Relaxed crystal structures

TiCo2 (Fd-3m), relaxed in PBE:
{"group": "Fd-3m", "origin": 2, "cell": {"a": 6.655}, "sites": [["Ti", "8a", 0.125, 0.125, 0.125], ["Co", "16d", 0.5, 0.5, 0.5]]}

CaCo2 (Fd-3m), relaxed in PBE:
{"group": "Fd-3m", "origin": 2, "cell": {"a": 7.221}, "sites": [["Ca", "8a", 0.125, 0.125, 0.125], ["Co", "16d", 0.5, 0.5, 0.5]]}

MgCo2 (Fd-3m), relaxed in PBE:
{"group": "Fd-3m", "origin": 2, "cell": {"a": 6.851}, "sites": [["Mg", "8a", 0.125, 0.125, 0.125], ["Co", "16d", 0.5, 0.5, 0.5]]}

LaCo2 (R-3m), relaxed in PBE:
{"group": "R-3m", "cell": {"a": 5.052, "c": 13.308}, "sites": [["La", "6c", 0, 0, 0.378], ["Co", "3a", 0, 0, 0], ["Co", "9d", 0.5, 0, 0.5]]}

ZrFe2 (Fd-3m), relaxed in PBE:
{"group": "Fd-3m", "origin": 2, "cell": {"a": 7.029}, "sites": [["Zr", "8a", 0.125, 0.125, 0.125], ["Fe", "16d", 0.5, 0.5, 0.5]]}

LuCo2 (Fd-3m), relaxed in PBE:
{"group": "Fd-3m", "origin": 2, "cell": {"a": 7.073}, "sites": [["Lu", "8a", 0.125, 0.125, 0.125], ["Co", "16d", 0.5, 0.5, 0.5]]}

FeBe2 (Fd-3m), relaxed in PBE:
{"group": "Fd-3m", "origin": 2, "cell": {"a": 5.89}, "sites": [["Fe", "8a", 0.125, 0.125, 0.125], ["Be", "16d", 0.5, 0.5, 0.5]]}
